Relaxed structures: Mg2PdSn2

The outermost plane of Mg on both faces of a (101) film of Mg2PdSn2 was replaced by Zn, Cd or In. The film has 20 atoms in its cell. They relaxed, at the in-plane lattice that an earlier step gave it.

A (101) film of Mg2PdSn2, about 9 Å thick (on the ordered crystal's own axes), relaxed in PBEsol:
20
Lattice="10.331 0 0 -1.0486 4.535 0 0 0 21.581" pbc="T T F"
Sn 4.007 0.926 6.924
Mg 6.786 1.569 7.064
Pd 4.9 3.522 7.113
Mg 1.986 2.848 7.622
Sn 9.526 2.203 8.204
Sn 7.149 4.042 8.658
Mg 4.375 3.4 9.547
Sn 2.962 0.685 9.812
Pd 0.961 2.611 10.266
Mg 0.189 0.044 10.611
Mg 8.123 1.878 10.97
Pd 6.302 3.846 11.315
Sn 5.349 1.237 11.769
Mg 2.887 3.056 12.034
Sn 0.114 2.415 12.923
Sn 8.068 4.254 13.377
Mg 5.277 3.609 13.959
Mg 1.525 0.353 14.517
Pd 2.362 2.935 14.468
Sn 4.304 0.995 14.657

A (101) film of Mg2PdSn2, about 9 Å thick (on the ordered crystal's own axes), relaxed in r2SCAN:
20
Lattice="10.331 0 0 -1.0486 4.535 0 0 0 21.581" pbc="T T F"
Sn 3.981 0.92 6.894
Mg 6.769 1.565 7.054
Pd 4.898 3.521 7.102
Mg 1.971 2.844 7.606
Sn 9.52 2.201 8.177
Sn 7.151 4.042 8.642
Mg 4.373 3.4 9.536
Sn 2.965 0.686 9.808
Pd 0.952 2.609 10.272
Mg 0.18 0.042 10.608
Mg 8.131 1.88 10.973
Pd 6.311 3.848 11.309
Sn 5.346 1.236 11.773
Mg 2.89 3.057 12.045
Sn 0.112 2.415 12.939
Sn 8.073 4.255 13.404
Mg 5.292 3.612 13.975
Mg 1.543 0.357 14.527
Pd 2.365 2.936 14.479
Sn 4.331 1.001 14.687

A (101) film of Mg2PdSn2, about 9 Å thick (on the ordered crystal's own axes), with Zn for the outermost Mg, relaxed in PBEsol:
20
Lattice="10.331 0 0 -1.0486 4.535 0 0 0 20.7314" pbc="T T F"
Sn 4.059 0.938 6.481
Pd 4.96 3.536 6.753
Zn 6.624 1.532 7.081
Mg 2.032 2.859 7.254
Sn 9.507 2.198 7.708
Sn 7.209 4.056 8.214
Mg 4.426 3.412 9.168
Sn 2.943 0.68 9.379
Pd 0.908 2.599 9.825
Mg 0.167 0.039 10.209
Mg 8.144 1.883 10.523
Pd 6.355 3.858 10.907
Sn 5.369 1.241 11.352
Mg 2.837 3.045 11.564
Sn 0.053 2.401 12.517
Sn 8.086 4.258 13.023
Mg 5.231 3.598 13.478
Zn 1.687 0.39 13.65
Pd 2.303 2.921 13.978
Sn 4.252 0.983 14.251

A (101) film of Mg2PdSn2, about 9 Å thick (on the ordered crystal's own axes), with Zn for the outermost Mg, relaxed in r2SCAN:
20
Lattice="10.331 0 0 -1.0486 4.535 0 0 0 20.7314" pbc="T T F"
Sn 4.024 0.93 6.461
Pd 4.954 3.534 6.724
Zn 6.617 1.53 6.985
Mg 2 2.851 7.225
Sn 9.498 2.196 7.692
Sn 7.192 4.052 8.201
Mg 4.407 3.408 9.142
Sn 2.947 0.682 9.38
Pd 0.916 2.6 9.837
Mg 0.156 0.036 10.179
Mg 8.155 1.886 10.552
Pd 6.347 3.856 10.894
Sn 5.364 1.24 11.351
Mg 2.856 3.049 11.589
Sn 0.071 2.405 12.53
Sn 8.096 4.261 13.039
Mg 5.262 3.605 13.506
Zn 1.694 0.392 13.747
Pd 2.309 2.922 14.007
Sn 4.288 0.991 14.27

A (101) film of Mg2PdSn2, about 9 Å thick (on the ordered crystal's own axes), with Cd for the outermost Mg, relaxed in PBEsol:
20
Lattice="10.331 0 0 -1.0486 4.535 0 0 0 20.7314" pbc="T T F"
Sn 3.98 0.92 6.454
Cd 6.77 1.565 6.697
Pd 4.819 3.503 6.65
Mg 1.984 2.848 7.212
Sn 9.525 2.202 7.786
Sn 7.15 4.042 8.247
Mg 4.366 3.398 9.108
Sn 2.966 0.686 9.385
Pd 0.989 2.617 9.845
Mg 0.194 0.045 10.165
Mg 8.117 1.877 10.566
Pd 6.274 3.839 10.886
Sn 5.345 1.236 11.346
Mg 2.896 3.058 11.624
Sn 0.113 2.415 12.485
Sn 8.069 4.254 12.945
Mg 5.278 3.609 13.52
Cd 1.541 0.356 14.034
Pd 2.444 2.954 14.081
Sn 4.331 1.002 14.277

A (101) film of Mg2PdSn2, about 9 Å thick (on the ordered crystal's own axes), with Cd for the outermost Mg, relaxed in r2SCAN:
20
Lattice="10.331 0 0 -1.0486 4.535 0 0 0 20.7314" pbc="T T F"
Sn 3.941 0.911 6.432
Cd 6.758 1.563 6.624
Pd 4.801 3.499 6.626
Mg 1.963 2.843 7.202
Sn 9.518 2.201 7.765
Sn 7.149 4.042 8.229
Mg 4.362 3.397 9.091
Sn 2.968 0.686 9.389
Pd 0.983 2.616 9.856
Mg 0.185 0.043 10.162
Mg 8.126 1.879 10.569
Pd 6.28 3.841 10.875
Sn 5.343 1.235 11.343
Mg 2.901 3.059 11.64
Sn 0.114 2.415 12.502
Sn 8.076 4.256 12.967
Mg 5.3 3.614 13.53
Cd 1.553 0.359 14.107
Pd 2.462 2.958 14.105
Sn 4.37 1.01 14.299

A (101) film of Mg2PdSn2, about 9 Å thick (on the ordered crystal's own axes), with In for the outermost Mg, relaxed in PBEsol:
20
Lattice="10.331 0 0 -1.0486 4.535 0 0 0 20.7314" pbc="T T F"
In 7.08 1.637 5.721
Pd 4.993 3.543 6.645
Sn 4.284 0.991 6.887
Mg 2.011 2.854 7.283
Sn 9.531 2.204 7.671
Sn 7.196 4.053 8.123
Mg 4.483 3.425 9.128
Sn 2.856 0.66 9.484
Pd 0.84 2.583 9.876
Mg 0.106 0.025 10.298
Mg 8.205 1.897 10.433
Pd 6.423 3.874 10.856
Sn 5.455 1.261 11.247
Mg 2.78 3.032 11.604
Sn 0.066 2.404 12.608
Sn 8.062 4.253 13.06
Mg 5.251 3.603 13.449
Sn 4.027 0.931 13.844
Pd 2.27 2.914 14.087
In 1.231 0.285 15.01

A (101) film of Mg2PdSn2, about 9 Å thick (on the ordered crystal's own axes), with In for the outermost Mg, relaxed in r2SCAN:
20
Lattice="10.331 0 0 -1.0486 4.535 0 0 0 20.7314" pbc="T T F"
In 7.086 1.638 5.626
Pd 4.988 3.542 6.625
Sn 4.253 0.983 6.826
Mg 1.992 2.849 7.27
Sn 9.515 2.2 7.661
Sn 7.193 4.052 8.118
Mg 4.476 3.424 9.109
Sn 2.882 0.666 9.461
Pd 0.852 2.586 9.876
Mg 0.117 0.027 10.29
Mg 8.194 1.895 10.441
Pd 6.411 3.871 10.856
Sn 5.429 1.255 11.27
Mg 2.787 3.033 11.623
Sn 0.07 2.405 12.614
Sn 8.079 4.257 13.071
Mg 5.271 3.607 13.462
Sn 4.058 0.938 13.905
Pd 2.275 2.915 14.106
In 1.225 0.283 15.106
